Relaxed structures: MgScAu2Si2

In MgScAu2Si2, one Si atom in 8 was replaced by Al, Ge or Sn. All runs used one cell of 24 atoms, in which the atoms and the lattice relaxed.

MgScAu2Si2 (Amm2), relaxed in r2SCAN:
{"group": "Amm2", "cell": {"a": 6.904, "b": 4.19, "c": 7.253}, "sites": [["Au", "4c", 0.2829, 0, 0.3333], ["Mg", "2b", 0.5, 0, 0.9999], ["Sc", "2a", 0, 0, 0.0001], ["Si", "4c", 0.1977, 0, 0.6667]]}

MgScAu2Si2 (Amm2), relaxed in PBEsol:
{"group": "Amm2", "cell": {"a": 6.815, "b": 4.178, "c": 7.235}, "sites": [["Au", "4c", 0.2813, 0, 0.3333], ["Mg", "2b", 0.5, 0, 0.9999], ["Sc", "2a", 0, 0, 0.0001], ["Si", "4c", 0.1988, 0, 0.6667]]}

MgScAu2Si2 (Amm2), relaxed in HSE06:
{"group": "Amm2", "cell": {"a": 6.868, "b": 4.199, "c": 7.27}, "sites": [["Au", "4c", 0.2813, 0, 0.3333], ["Mg", "2b", 0.5, 0, 0.9999], ["Sc", "2a", 0, 0, 0.0001], ["Si", "4c", 0.1975, 0, 0.6667]]}

MgScAu2Si2 (Amm2), relaxed in HSE12:
{"group": "Amm2", "cell": {"a": 6.859, "b": 4.196, "c": 7.265}, "sites": [["Au", "4c", 0.2812, 0, 0.3333], ["Mg", "2b", 0.5, 0, 0.9999], ["Sc", "2a", 0, 0, 0.0001], ["Si", "4c", 0.1971, 0, 0.6667]]}

Al substituting for Si in MgScAu2Si2 (Amm2), 1 in 8, relaxed in r2SCAN:
24
Lattice="-4.2165 -0.0016 -6.8595 4.2165 -0.0016 -6.8595 4.2165 -7.3008 -0.0017" pbc="T T T"
Mg -0.035 -0.01 -10.307
Mg 2.108 -3.667 -10.246
Au -0.003 -4.873 -8.778
Au 4.22 -4.873 -8.778
Au -2.108 -1.215 -8.802
Au 2.108 -1.21 -8.8
Si 2.108 -6.083 -8.204
Si 6.325 -6.083 -8.206
Si 0 -2.435 -8.242
Si 4.217 -2.435 -8.242
Sc 2.108 -3.638 -6.873
Sc 0.002 -0.015 -6.882
Si 6.325 -6.089 -5.535
Si 0 -2.432 -5.525
Si 4.217 -2.432 -5.525
Al 2.108 -6.092 -5.297
Au 2.108 -1.221 -4.969
Au -0.036 -4.846 -4.936
Au 4.252 -4.846 -4.936
Au -2.108 -1.265 -4.916
Mg 2.108 -3.623 -3.441
Mg 0.035 -0.008 -3.447
Sc 2.108 -3.637 -0.014
Sc -0.002 -0.014 -0.023

Al substituting for Si in MgScAu2Si2 (Amm2), 1 in 8, relaxed in PBEsol:
24
Lattice="-4.2083 -0.001 -6.7614 4.2083 -0.001 -6.7614 4.2083 -7.2867 -0.0011" pbc="T T T"
Mg -0.032 -0.006 -10.158
Mg 2.104 -3.66 -10.105
Au -2.104 -1.212 -8.657
Au 2.104 -1.208 -8.663
Au -0.002 -4.863 -8.638
Au 4.21 -4.863 -8.638
Si 2.104 -6.072 -8.081
Si 6.312 -6.071 -8.112
Si 0.001 -2.43 -8.131
Si 4.207 -2.43 -8.131
Sc 2.104 -3.626 -6.774
Sc 0.009 -0.015 -6.782
Sc 4.199 -0.015 -6.782
Si 6.312 -6.076 -5.44
Si 0.001 -2.426 -5.435
Si 4.208 -2.426 -5.435
Al 2.104 -6.079 -5.233
Au -0.038 -4.835 -4.878
Au 4.247 -4.835 -4.878
Au -2.104 -1.266 -4.86
Au 2.104 -1.217 -4.909
Mg 2.104 -3.62 -3.392
Mg 0.032 -0.005 -3.396
Sc 2.104 -3.633 -0.015

Al substituting for Si in MgScAu2Si2 (Amm2), 1 in 8, relaxed in HSE06:
24
Lattice="-4.2299 -0.0014 -6.8172 4.2299 -0.0014 -6.8172 4.2299 -7.3238 -0.0015" pbc="T T T"
Mg 2.115 -3.68 -10.183
Mg -0.037 -0.009 -10.244
Au -0.003 -4.889 -8.704
Au 4.233 -4.889 -8.704
Au -2.115 -1.218 -8.738
Au 2.115 -1.213 -8.736
Si 6.345 -6.103 -8.157
Si 0 -2.442 -8.193
Si 4.23 -2.442 -8.193
Si 2.115 -6.104 -8.147
Sc 2.115 -3.644 -6.83
Sc 0.005 -0.019 -6.841
Si 6.345 -6.109 -5.501
Si 0.001 -2.437 -5.495
Si 4.229 -2.437 -5.495
Al 2.115 -6.113 -5.248
Au 2.115 -1.224 -4.951
Au -0.038 -4.859 -4.924
Au 4.268 -4.859 -4.924
Au -2.115 -1.274 -4.9
Mg 2.115 -3.634 -3.42
Mg 0.037 -0.007 -3.427
Sc 2.115 -3.647 -0.014
Sc -0.005 -0.017 -0.024

Al substituting for Si in MgScAu2Si2 (Amm2), 1 in 8, relaxed in HSE12:
24
Lattice="-4.228 -0.0015 -6.8063 4.228 -0.0015 -6.8063 4.228 -7.3205 -0.0016" pbc="T T T"
Mg 2.114 -3.679 -10.165
Mg -0.038 -0.009 -10.229
Au -0.003 -4.887 -8.683
Au 4.231 -4.887 -8.683
Au -2.114 -1.218 -8.728
Au 2.114 -1.211 -8.724
Si 0 -2.44 -8.179
Si 4.228 -2.44 -8.179
Si 2.114 -6.102 -8.133
Si 6.342 -6.1 -8.139
Sc -2.114 -3.644 -6.82
Sc 2.114 -3.64 -6.818
Sc 0.005 -0.021 -6.832
Sc 4.223 -0.021 -6.832
Si 6.342 -6.108 -5.496
Si 0.001 -2.435 -5.49
Si 4.227 -2.435 -5.49
Al 2.114 -6.112 -5.235
Au -0.039 -4.856 -4.922
Au 4.267 -4.856 -4.922
Au -2.114 -1.276 -4.891
Au 2.114 -1.224 -4.943
Mg 2.114 -3.633 -3.414
Mg 0.038 -0.007 -3.423

Ge substituting for Si in MgScAu2Si2 (Amm2), 1 in 8, relaxed in r2SCAN:
24
Lattice="-4.1994 0 -6.9164 4.1994 0 -6.9164 4.1994 -7.2713 0" pbc="T T T"
Mg 2.1 -3.633 -10.35
Mg -0.001 -0.004 -10.376
Au -0.004 -4.849 -8.871
Au 4.203 -4.849 -8.871
Au -2.1 -1.214 -8.876
Au 2.1 -1.209 -8.869
Si 2.1 -6.06 -8.337
Si 6.299 -6.058 -8.278
Si -0.001 -2.424 -8.279
Si 4.201 -2.424 -8.279
Sc 2.1 -3.633 -6.921
Sc 0.002 -0.001 -6.922
Ge 2.1 -6.059 -5.562
Si 6.299 -6.067 -5.559
Si 0.007 -2.419 -5.557
Si 4.193 -2.419 -5.557
Au 2.1 -1.213 -4.964
Au -0.053 -4.817 -4.936
Au 4.252 -4.817 -4.936
Au -2.1 -1.273 -4.936
Mg 2.1 -3.632 -3.457
Mg 0.001 -0.004 -3.46
Sc 2.1 -3.635 -0.002
Sc -0.002 -0.001 -0.006

Ge substituting for Si in MgScAu2Si2 (Amm2), 1 in 8, relaxed in PBEsol:
24
Lattice="-4.1887 0 -6.8258 4.1887 0 -6.8258 4.1887 -7.253 0" pbc="T T T"
Mg 2.094 -3.624 -10.215
Mg -0.001 -0.004 -10.24
Au -0.004 -4.836 -8.742
Au 4.193 -4.836 -8.742
Au -2.094 -1.211 -8.748
Au 2.094 -1.206 -8.741
Si 2.094 -6.045 -8.236
Si 6.283 -6.043 -8.178
Si -0.001 -2.417 -8.179
Si 4.19 -2.417 -8.179
Sc 2.094 -3.625 -6.829
Sc 0.001 0 -6.831
Si 6.283 -6.052 -5.478
Ge 2.094 -6.044 -5.478
Si 0.007 -2.413 -5.478
Si 4.182 -2.413 -5.478
Au -0.051 -4.806 -4.885
Au 4.24 -4.806 -4.885
Au -2.094 -1.268 -4.885
Au 2.094 -1.21 -4.91
Mg 2.094 -3.623 -3.412
Mg 0.001 -0.004 -3.415
Sc 2.094 -3.626 -0.002
Sc -0.001 0 -0.005

Ge substituting for Si in MgScAu2Si2 (Amm2), 1 in 8, relaxed in HSE06:
24
Lattice="-4.2089 -0.0001 -6.8812 4.2089 -0.0001 -6.8812 4.2089 -7.2883 -0.0001" pbc="T T T"
Mg 2.104 -3.642 -10.298
Mg -0.003 -0.004 -10.323
Au -0.003 -4.86 -8.814
Au 4.212 -4.86 -8.814
Au -2.104 -1.216 -8.821
Au 2.104 -1.212 -8.813
Si 2.104 -6.074 -8.288
Si 6.313 -6.072 -8.234
Si -0.001 -2.43 -8.237
Si 4.21 -2.43 -8.237
Sc 2.104 -3.64 -6.886
Sc 0.003 -0.002 -6.888
Ge 2.104 -6.074 -5.526
Si 6.313 -6.082 -5.534
Si 0.007 -2.425 -5.532
Si 4.202 -2.425 -5.532
Au -0.051 -4.829 -4.925
Au 4.26 -4.829 -4.925
Au -2.104 -1.274 -4.924
Au 2.104 -1.216 -4.949
Mg 2.104 -3.64 -3.439
Mg 0.003 -0.004 -3.442
Sc 2.104 -3.643 -0.002
Sc -0.003 -0.002 -0.006

Ge substituting for Si in MgScAu2Si2 (Amm2), 1 in 8, relaxed in HSE12:
24
Lattice="-4.2056 0 -6.8732 4.2056 0 -6.8732 4.2056 -7.283 0" pbc="T T T"
Mg 2.103 -3.639 -10.286
Mg -0.002 -0.004 -10.311
Au -0.003 -4.856 -8.803
Au 4.209 -4.856 -8.803
Au -2.103 -1.215 -8.81
Au 2.103 -1.211 -8.802
Si 2.103 -6.069 -8.275
Si 6.308 -6.068 -8.221
Si -0.002 -2.428 -8.225
Si 4.207 -2.428 -8.225
Sc 2.103 -3.637 -6.878
Sc 0.003 -0.002 -6.88
Ge 2.103 -6.069 -5.522
Si 6.308 -6.077 -5.53
Si 0.006 -2.423 -5.528
Si 4.199 -2.423 -5.528
Au -0.05 -4.826 -4.92
Au 4.256 -4.826 -4.92
Au -2.103 -1.272 -4.919
Au 2.103 -1.215 -4.944
Mg 2.103 -3.637 -3.435
Mg 0.002 -0.004 -3.438
Sc 2.103 -3.64 -0.002
Sc -0.003 -0.002 -0.006

Sn substituting for Si in MgScAu2Si2 (Amm2), 1 in 8, relaxed in r2SCAN:
24
Lattice="-4.2294 -0.0014 -6.9559 4.2294 -0.0014 -6.9559 4.2294 -7.3222 -0.0015" pbc="T T T"
Mg -0.045 -0.022 -10.436
Mg 2.115 -3.67 -10.344
Au -0.007 -4.888 -8.913
Au 4.236 -4.888 -8.913
Au -2.115 -1.223 -8.926
Au 2.115 -1.21 -8.947
Si 2.115 -6.101 -8.38
Si 6.344 -6.091 -8.347
Si -0.007 -2.449 -8.35
Si 4.237 -2.449 -8.35
Sc 2.115 -3.586 -6.994
Sc 0.063 -0.039 -7.009
Sc 4.167 -0.039 -7.009
Si 6.344 -6.119 -5.602
Si 0.011 -2.432 -5.602
Si 4.218 -2.432 -5.602
Sn 2.115 -6.107 -5.497
Au 2.115 -1.222 -5.01
Au -0.135 -4.803 -4.94
Au 4.365 -4.803 -4.94
Au -2.115 -1.383 -4.935
Mg 2.115 -3.618 -3.469
Mg 0.045 -0.02 -3.48
Sc 2.115 -3.659 -0.008

Sn substituting for Si in MgScAu2Si2 (Amm2), 1 in 8, relaxed in PBEsol:
24
Lattice="-4.219 -0.0016 -6.8601 4.219 -0.0016 -6.8601 4.219 -7.3041 -0.0017" pbc="T T T"
Mg -0.043 -0.022 -10.292
Mg 2.11 -3.661 -10.204
Au -0.007 -4.876 -8.777
Au 4.226 -4.876 -8.777
Au -2.11 -1.22 -8.787
Au 2.11 -1.208 -8.812
Si 2.11 -6.086 -8.278
Si 6.329 -6.079 -8.241
Si -0.005 -2.442 -8.241
Si 4.224 -2.442 -8.241
Sc 2.11 -3.586 -6.894
Sc 0.057 -0.034 -6.908
Sc 4.162 -0.034 -6.908
Si 6.329 -6.106 -5.52
Si 0.014 -2.425 -5.523
Si 4.205 -2.425 -5.523
Sn 2.11 -6.092 -5.402
Au 2.11 -1.22 -4.951
Au -0.136 -4.791 -4.886
Au 4.355 -4.791 -4.886
Au -2.11 -1.381 -4.885
Mg 2.11 -3.61 -3.421
Mg 0.043 -0.02 -3.432
Sc 2.11 -3.652 -0.012

Sn substituting for Si in MgScAu2Si2 (Amm2), 1 in 8, relaxed in HSE06:
24
Lattice="-4.2398 -0.002 -6.9173 4.2398 -0.002 -6.9173 4.2398 -7.3404 -0.0021" pbc="T T T"
Mg -0.05 -0.024 -10.379
Mg 2.12 -3.681 -10.288
Au -2.12 -1.226 -8.868
Au 2.12 -1.213 -8.887
Au -0.006 -4.902 -8.849
Au 4.246 -4.902 -8.849
Si 2.12 -6.117 -8.335
Si 6.36 -6.108 -8.289
Si -0.005 -2.455 -8.302
Si 4.245 -2.455 -8.302
Sc 2.12 -3.602 -6.951
Sc 0.054 -0.038 -6.968
Sc 4.186 -0.038 -6.968
Si 6.36 -6.137 -5.584
Si 0.013 -2.437 -5.58
Si 4.227 -2.437 -5.58
Sn 2.12 -6.124 -5.435
Au 2.12 -1.226 -4.994
Au -0.136 -4.815 -4.931
Au 4.376 -4.815 -4.931
Au -2.12 -1.388 -4.923
Mg 0.05 -0.022 -3.462
Mg 2.12 -3.624 -3.449
Sc 2.12 -3.665 -0.011

Sn substituting for Si in MgScAu2Si2 (Amm2), 1 in 8, relaxed in HSE12:
24
Lattice="-4.2367 -0.0021 -6.9093 4.2367 -0.0021 -6.9093 4.2367 -7.335 -0.0023" pbc="T T T"
Mg -0.05 -0.025 -10.368
Mg 2.118 -3.679 -10.276
Au -2.118 -1.225 -8.859
Au 2.118 -1.212 -8.876
Au -0.006 -4.898 -8.837
Au 4.243 -4.898 -8.837
Si 2.118 -6.113 -8.325
Si 6.355 -6.104 -8.273
Si -0.005 -2.453 -8.291
Si 4.242 -2.453 -8.291
Sc 0.053 -0.039 -6.961
Sc 4.184 -0.039 -6.961
Sc 2.118 -3.599 -6.943
Si 6.355 -6.132 -5.583
Si 0.013 -2.436 -5.578
Si 4.224 -2.436 -5.578
Sn 2.118 -6.12 -5.425
Au 2.118 -1.225 -4.989
Au -0.135 -4.812 -4.927
Au 4.372 -4.812 -4.927
Au -2.118 -1.386 -4.918
Mg 0.05 -0.022 -3.458
Mg 2.118 -3.62 -3.445
Sc 2.118 -3.661 -0.011
